Relaxed structures: P-3m1 CaMg2As2(10-11) on P63mc BeO(10-10)

2 cells of CaMg2As2(10-11) on 6 of BeO(10-10), with [1-210] along [0001]; the film is strained by +0.7% and +0.4% in the plane and −0.1% along its normal. The learned potential PET-MAD placed the film on the substrate, for up to three pairs of terminations. DFT then relaxed up to 6 Å on each side of the interface, with the rest of the substrate held and the rest of the film rigid, and the same atoms of each slab alone.

The interface (24 As, 84 Be, 12 Ca, 24 Mg and 84 O atoms), relaxed in r2SCAN+rVV10:
228
Lattice="0 4.3662 0 -16.1321 0 0 0 0 48" pbc="T T F"
O -13.445 2.743 6.699
O -10.756 2.743 6.699
O -8.067 2.743 6.699
O -5.379 2.743 6.699
O -2.69 2.743 6.699
O -0.001 2.743 6.699
Be -13.445 4.226 6.922
Be -10.756 4.226 6.922
Be -8.068 4.226 6.922
Be -5.379 4.226 6.922
Be -2.69 4.226 6.922
Be -0.002 4.226 6.922
Be -14.789 2.197 7.333
Be -12.1 2.197 7.333
Be -9.411 2.197 7.333
Be -6.723 2.197 7.333
Be -4.034 2.197 7.333
Be -1.345 2.197 7.333
O -14.79 0.538 7.399
O -12.101 0.538 7.399
O -9.412 0.538 7.399
O -6.724 0.538 7.399
O -4.035 0.538 7.399
O -1.346 0.538 7.399
O -14.789 2.722 8.991
O -12.1 2.722 8.991
O -9.412 2.722 8.991
O -6.723 2.722 8.991
O -4.034 2.722 8.991
O -1.345 2.722 8.991
Be -14.788 4.351 9.022
Be -12.099 4.351 9.022
Be -9.41 4.351 9.022
Be -6.722 4.351 9.022
Be -4.033 4.351 9.022
Be -1.344 4.351 9.022
O -13.444 0.537 9.75
O -10.755 0.537 9.75
O -8.066 0.537 9.75
O -5.377 0.537 9.75
O -2.689 0.537 9.75
O 0 0.537 9.75
Be -13.444 2.193 9.743
Be -10.755 2.193 9.743
Be -8.066 2.193 9.743
Be -5.378 2.193 9.743
Be -2.689 2.193 9.743
Be -0.001 2.193 9.743
Be -13.444 0 11.304
Be -10.755 0 11.304
Be -8.066 0 11.304
Be -5.377 0 11.304
Be -2.689 0 11.304
Be 0 0 11.304
O -13.444 2.716 11.304
O -10.755 2.716 11.304
O -8.066 2.716 11.304
O -5.377 2.716 11.304
O -2.689 2.716 11.304
O 0 2.716 11.304
O -14.788 0.533 12.08
O -12.099 0.533 12.08
O -9.41 0.533 12.08
O -6.722 0.533 12.08
O -4.033 0.533 12.08
O -1.344 0.533 12.08
Be -14.788 2.183 12.08
Be -12.099 2.183 12.08
Be -9.41 2.183 12.08
Be -6.722 2.183 12.08
Be -4.033 2.183 12.08
Be -1.344 2.183 12.08
Be -14.788 0 13.633
Be -12.099 0 13.633
Be -9.41 0 13.633
Be -6.722 0 13.633
Be -4.033 0 13.633
Be -1.344 0 13.633
O -14.788 2.716 13.633
O -12.099 2.716 13.633
O -9.41 2.716 13.633
O -6.722 2.716 13.633
O -4.033 2.716 13.633
O -1.344 2.716 13.633
O -13.443 0.533 14.409
O -10.755 0.533 14.409
O -8.066 0.533 14.409
O -5.377 0.533 14.409
O -2.689 0.533 14.409
O 0 0.533 14.409
Be -13.443 2.183 14.409
Be -10.755 2.183 14.409
Be -8.066 2.183 14.409
Be -5.377 2.183 14.409
Be -2.689 2.183 14.409
Be 0 2.183 14.409
Be -13.443 0 15.961
Be -10.755 0 15.961
Be -8.066 0 15.961
Be -5.377 0 15.961
Be -2.689 0 15.961
Be 0 0 15.961
O -13.443 2.716 15.961
O -10.755 2.716 15.961
O -8.066 2.716 15.961
O -5.377 2.716 15.961
O -2.689 2.716 15.961
O 0 2.716 15.961
O -14.788 0.533 16.737
O -12.099 0.533 16.737
O -9.41 0.533 16.737
O -6.722 0.533 16.737
O -4.033 0.533 16.737
O -1.344 0.533 16.737
Be -14.788 2.183 16.737
Be -12.099 2.183 16.737
Be -9.41 2.183 16.737
Be -6.722 2.183 16.737
Be -4.033 2.183 16.737
Be -1.344 2.183 16.737
Be -12.077 0.005 18.288
Be -9.41 0.028 18.314
Be -6.735 0.029 18.291
Be -4.027 0.006 18.292
O -14.789 2.696 18.301
O -12.102 2.718 18.295
O -9.412 2.737 18.292
O -6.723 2.742 18.287
O -4.026 2.718 18.295
O -1.34 2.694 18.3
Be -14.798 4.349 18.282
Be -1.346 4.351 18.303
O -13.437 0.518 19.005
O -5.379 0.559 19.015
Be -10.759 2.191 19.036
Be -8.057 2.217 19.046
Be -5.388 2.197 19.044
Be -2.684 2.155 19.036
O -2.687 0.517 19.079
O -0.004 0.489 19.06
O -10.75 0.556 19.084
O -8.07 0.58 19.07
Be -16.121 2.128 19.064
Be -13.45 2.155 19.057
Be -13.433 4.337 20.524
Be -5.394 0.058 20.574
O -10.765 2.754 20.638
O -8.078 2.819 20.622
O -5.363 2.778 20.619
Be -8.048 0.109 20.715
O -0.004 2.612 20.664
O -13.442 2.676 20.659
O -2.668 2.68 20.658
Be -16.119 4.269 20.671
Be -2.7 4.34 20.73
Be -10.758 0.042 20.76
Be -9.409 2.167 21.146
Be -1.339 1.958 21.202
Be -12.093 2.082 21.247
Be -4.024 2.099 21.189
O -14.741 0.402 21.278
O -12.158 0.55 21.346
O -4.093 0.57 21.331
O -6.676 0.691 21.314
O -1.325 0.443 21.411
O -9.397 0.67 21.437
Be -14.807 1.972 21.433
Be -6.745 2.27 21.366
Mg -13.571 4.166 23.015
Mg -5.483 0.788 23.112
As -14.901 1.982 23.825
As -6.832 3.015 23.765
Ca -9.054 0.983 23.996
Ca -0.979 3.984 23.981
As -11.23 3.493 24.205
As -3.151 1.399 24.323
Mg -12.46 1.472 25.1
Mg -4.392 3.431 25.131
Mg -15.408 1.503 26.379
Mg -7.335 3.398 26.351
As -8.662 1.245 27.058
As -0.592 3.664 27.067
Ca -10.825 3.512 27.331
Ca -2.758 1.394 27.356
As -13.003 1.355 27.646
As -4.95 3.542 27.664
Mg -6.249 1.355 28.344
Mg -14.315 3.538 28.344
Mg -9.123 1.375 29.677
Mg -1.057 3.558 29.677
As -2.369 1.378 30.394
As -10.435 3.561 30.394
Ca -12.6 1.362 30.667
Ca -4.533 3.546 30.667
As -6.698 1.351 30.942
As -14.764 3.534 30.942
Mg -16.078 1.355 31.66
Mg -8.012 3.538 31.66
Mg -2.82 1.375 32.992
Mg -10.886 3.558 32.992
As -12.199 1.378 33.709
As -4.133 3.561 33.709
Ca -6.296 1.362 33.982
Ca -14.363 3.546 33.982
As -0.395 1.351 34.257
As -8.461 3.534 34.257
Mg -9.775 1.355 34.975
Mg -1.709 3.538 34.975
Mg -12.649 1.375 36.307
Mg -4.583 3.558 36.307
As -5.897 1.371 36.982
As -13.963 3.554 36.982
Ca -16.118 1.362 37.296
Ca -8.052 3.545 37.296
As -10.236 1.365 37.58
As -2.17 3.548 37.58
Mg -3.506 1.367 38.299
Mg -11.572 3.55 38.299
Mg -6.413 1.365 39.558
Mg -14.48 3.548 39.558
As -15.738 1.364 40.371
As -7.672 3.547 40.371
Ca -9.772 1.365 40.544
Ca -1.706 3.548 40.544
As -3.912 1.361 40.915
As -11.978 3.544 40.915
Mg -13.305 1.362 41.327
Mg -5.239 3.545 41.327

The strained slab of P-3m1 CaMg2As2(10-11) alone (24 As, 12 Ca and 24 Mg atoms), relaxed in r2SCAN+rVV10:
60
Lattice="0 4.3662 0 -16.1321 0 0 0 0 32" pbc="T T F"
Mg -5.587 1.37 6.992
Mg -13.653 3.553 6.992
As -14.984 1.37 7.391
As -6.918 3.554 7.391
Ca -9.115 1.369 7.797
Ca -1.049 3.553 7.797
As -3.153 1.37 7.931
As -11.219 3.553 7.931
Mg -12.48 1.37 8.741
Mg -4.414 3.553 8.741
Mg -15.382 1.369 10.019
Mg -7.316 3.552 10.019
As -8.647 1.37 10.747
As -0.581 3.553 10.747
Ca -2.767 1.371 11.02
Ca -10.833 3.555 11.02
As -12.991 1.366 11.324
As -4.925 3.549 11.324
Mg -6.236 1.363 12.017
Mg -14.302 3.546 12.017
Mg -9.11 1.383 13.349
Mg -1.044 3.566 13.349
As -2.356 1.386 14.067
As -10.422 3.569 14.067
Ca -12.586 1.371 14.34
Ca -4.52 3.554 14.34
As -6.685 1.359 14.614
As -14.751 3.542 14.614
Mg -16.065 1.363 15.332
Mg -7.999 3.546 15.332
Mg -2.807 1.383 16.665
Mg -10.873 3.566 16.665
As -12.185 1.386 17.382
As -4.119 3.569 17.382
Ca -6.283 1.371 17.655
Ca -14.349 3.554 17.655
As -0.382 1.359 17.93
As -8.448 3.542 17.93
Mg -9.762 1.363 18.647
Mg -1.696 3.546 18.647
Mg -12.636 1.383 19.98
Mg -4.57 3.566 19.98
As -5.884 1.379 20.655
As -13.95 3.562 20.655
Ca -16.105 1.371 20.968
Ca -8.039 3.554 20.968
As -10.223 1.374 21.253
As -2.157 3.557 21.253
Mg -3.493 1.376 21.971
Mg -11.559 3.559 21.971
Mg -6.4 1.373 23.231
Mg -14.466 3.557 23.231
As -15.725 1.373 24.043
As -7.659 3.556 24.043
Ca -9.758 1.373 24.217
Ca -1.692 3.556 24.217
As -3.899 1.37 24.588
As -11.965 3.553 24.588
Mg -13.292 1.371 24.999
Mg -5.226 3.554 24.999
